Relaxed surfaces of W24B24Al6Ba (P-42m)

Miller indices refer to the conventional cell with roughly a = 4.4 Å, c = 32.7 Å. A slab's termination, or an adsorbate's site, needn't be the most stable one. Unless it was free, the lattice is the bulk crystal's, which may come from another functional.

A (001) slab with Ba beyond the crystal's formula (Al6B24Ba2W24), relaxed in r2SCAN:
56
Lattice="4.4157 0 0 0 4.4157 0 0 0 48.7405" pbc="T T F"
Ba 0 0 8.173
Al 2.208 2.208 9.4
Al 2.208 0 10.896
Al 0 2.208 10.896
W 0 0 12.598
W 2.208 2.208 12.597
B 2.208 0 13.276
B 0 2.208 13.276
B 1.105 1.105 14.302
B 3.31 3.31 14.302
W 3.313 1.103 15.03
W 1.103 3.313 15.03
W 1.105 1.105 16.795
W 3.311 3.311 16.795
B 3.313 1.103 17.502
B 1.103 3.313 17.502
B 2.208 0 18.553
B 0 2.208 18.553
W 0 0 19.242
W 2.208 2.208 19.242
W 2.208 0 21.037
W 0 2.208 21.037
B 0 0 21.73
B 2.208 2.208 21.73
B 3.312 1.104 22.78
B 1.104 3.312 22.78
W 1.104 1.104 23.472
W 3.312 3.312 23.472
W 3.312 1.104 25.268
W 1.104 3.312 25.268
B 1.104 1.104 25.96
B 3.312 3.312 25.96
B 0 0 27.011
B 2.208 2.208 27.01
W 2.208 0 27.704
W 0 2.208 27.704
W 0 0 29.499
W 2.208 2.208 29.498
B 2.208 0 30.188
B 0 2.208 30.188
B 1.103 1.103 31.239
B 3.313 3.313 31.239
W 3.311 1.105 31.945
W 1.105 3.311 31.945
W 1.103 1.103 33.71
W 3.313 3.313 33.71
B 3.31 1.105 34.439
B 1.105 3.31 34.439
B 2.208 0 35.464
B 0 2.208 35.464
W 0 0 36.142
W 2.208 2.208 36.144
Al 2.208 0 37.844
Al 0 2.208 37.844
Al 2.208 2.208 39.341
Ba 0 0 40.567

A (001) slab with Al4B24Ba3W24 beyond the crystal's formula (Al22B96Ba6W96), relaxed in r2SCAN:
220
Lattice="6.2448 0 0 0 6.2448 0 0 0 81.681" pbc="T T F"
Ba 0 0 8.248
Ba 3.122 3.122 8.252
Al 3.122 0 9.59
Al 1.46 1.662 10.871
Al 4.784 1.662 10.871
Al 1.46 4.583 10.871
Al 4.784 4.583 10.871
W 0 0 12.593
W 3.122 0 12.552
W 3.122 3.122 12.603
W 0 3.122 12.674
B 1.568 1.555 13.269
B 4.676 1.555 13.269
B 1.568 4.69 13.269
B 4.676 4.69 13.269
B 1.567 0 14.287
B 4.677 0 14.287
B 1.569 3.122 14.333
B 4.675 3.122 14.333
W 0 1.547 15.044
W 3.122 1.55 15.032
W 0 4.697 15.044
W 3.122 4.694 15.032
W 1.561 0 16.804
W 4.684 0 16.804
W 1.558 3.122 16.8
W 4.686 3.122 16.8
B 0 1.561 17.511
B 3.122 1.563 17.506
B 0 4.683 17.511
B 3.122 4.682 17.506
B 1.562 1.562 18.558
B 4.683 1.562 18.558
B 1.562 4.683 18.558
B 4.683 4.683 18.558
W 0 0 19.248
W 3.122 0 19.247
W 0 3.122 19.248
W 3.122 3.122 19.248
W 1.561 1.561 21.043
W 4.684 1.561 21.043
W 1.561 4.684 21.043
W 4.684 4.684 21.043
B 0 0 21.733
B 3.122 0 21.732
B 0 3.122 21.732
B 3.122 3.122 21.732
B 0 1.561 22.787
B 3.122 1.561 22.787
B 0 4.683 22.787
B 3.122 4.684 22.787
W 1.561 0 23.476
W 4.684 0 23.476
W 1.561 3.122 23.476
W 4.683 3.122 23.476
W 0 1.562 25.272
W 3.122 1.561 25.272
W 0 4.683 25.272
W 3.122 4.683 25.272
B 1.561 0 25.961
B 4.684 0 25.961
B 1.561 3.122 25.961
B 4.683 3.122 25.961
B 0 0 27.014
B 3.122 0 27.015
B 0 3.122 27.015
B 3.122 3.122 27.014
W 1.561 1.561 27.704
W 4.684 1.561 27.704
W 1.561 4.684 27.704
W 4.684 4.684 27.704
W 0 0 29.5
W 3.122 0 29.5
W 0 3.122 29.5
W 3.122 3.122 29.5
B 1.561 1.561 30.189
B 4.684 1.561 30.189
B 1.561 4.684 30.189
B 4.684 4.684 30.189
B 1.559 0 31.239
B 4.686 0 31.239
B 1.564 3.122 31.239
B 4.681 3.122 31.239
W 0 1.565 31.946
W 3.122 1.558 31.946
W 0 4.68 31.946
W 3.122 4.687 31.946
W 1.558 0 33.709
W 4.687 0 33.709
W 1.565 3.122 33.709
W 4.68 3.122 33.709
B 0 1.565 34.438
B 3.122 1.558 34.438
B 0 4.68 34.438
B 3.122 4.687 34.438
B 1.561 1.561 35.474
B 4.684 1.561 35.474
B 1.561 4.684 35.474
B 4.684 4.684 35.474
W 0 0 36.145
W 3.122 0 36.138
W 0 3.122 36.138
W 3.122 3.122 36.145
Al 1.561 1.561 37.885
Al 4.683 1.561 37.885
Al 1.561 4.684 37.885
Al 4.683 4.684 37.885
Al 3.122 0 39.408
Al 0 3.122 39.408
Ba 0 0 40.841
Ba 3.122 3.122 40.841
Al 3.122 0 42.273
Al 0 3.122 42.273
Al 1.561 1.561 43.796
Al 4.684 1.561 43.796
Al 1.561 4.683 43.796
Al 4.684 4.683 43.796
W 0 0 45.536
W 3.122 0 45.543
W 0 3.122 45.543
W 3.122 3.122 45.536
B 1.561 1.561 46.207
B 4.684 1.561 46.207
B 1.561 4.684 46.207
B 4.684 4.684 46.207
B 1.565 0 47.243
B 4.68 0 47.243
B 1.558 3.122 47.243
B 4.687 3.122 47.243
W 0 1.558 47.972
W 3.122 1.565 47.972
W 0 4.687 47.972
W 3.122 4.68 47.972
W 1.565 0 49.735
W 4.68 0 49.735
W 1.558 3.122 49.735
W 4.687 3.122 49.735
B 0 1.559 50.442
B 3.122 1.564 50.442
B 0 4.686 50.442
B 3.122 4.681 50.442
B 1.561 1.561 51.492
B 4.684 1.561 51.492
B 1.561 4.684 51.492
B 4.684 4.684 51.492
W 0 0 52.181
W 3.122 0 52.181
W 0 3.122 52.181
W 3.122 3.122 52.181
W 1.561 1.561 53.977
W 4.684 1.561 53.977
W 1.561 4.684 53.977
W 4.684 4.684 53.977
B 0 0 54.667
B 3.122 0 54.666
B 0 3.122 54.666
B 3.122 3.122 54.667
B 0 1.561 55.72
B 3.122 1.561 55.72
B 0 4.684 55.72
B 3.122 4.683 55.72
W 1.562 0 56.409
W 4.683 0 56.409
W 1.561 3.122 56.409
W 4.683 3.122 56.409
W 0 1.561 58.205
W 3.122 1.561 58.206
W 0 4.684 58.205
W 3.122 4.683 58.206
B 1.561 0 58.894
B 4.683 0 58.894
B 1.561 3.122 58.895
B 4.684 3.122 58.895
B 0 0 59.948
B 3.122 0 59.949
B 0 3.122 59.949
B 3.122 3.122 59.949
W 1.561 1.561 60.638
W 4.684 1.561 60.638
W 1.561 4.684 60.638
W 4.684 4.684 60.638
W 0 0 62.433
W 3.122 0 62.433
W 0 3.122 62.434
W 3.122 3.122 62.433
B 1.562 1.562 63.123
B 4.683 1.562 63.123
B 1.562 4.683 63.123
B 4.683 4.683 63.123
B 1.561 0 64.17
B 4.683 0 64.17
B 1.563 3.122 64.175
B 4.682 3.122 64.175
W 0 1.561 64.877
W 3.122 1.558 64.881
W 0 4.684 64.877
W 3.122 4.686 64.881
W 1.547 0 66.637
W 4.697 0 66.637
W 1.55 3.122 66.649
W 4.694 3.122 66.649
B 3.122 1.569 67.348
B 3.122 4.675 67.348
B 0 1.567 67.394
B 0 4.677 67.394
B 1.555 1.568 68.412
B 4.69 1.568 68.412
B 1.555 4.676 68.412
B 4.69 4.676 68.412
W 3.122 0 69.007
W 0 0 69.088
W 0 3.122 69.129
W 3.122 3.122 69.078
Al 1.662 1.46 70.81
Al 4.583 1.46 70.81
Al 1.662 4.784 70.81
Al 4.583 4.784 70.81
Al 0 3.122 72.091
Ba 0 0 73.433
Ba 3.122 3.122 73.429
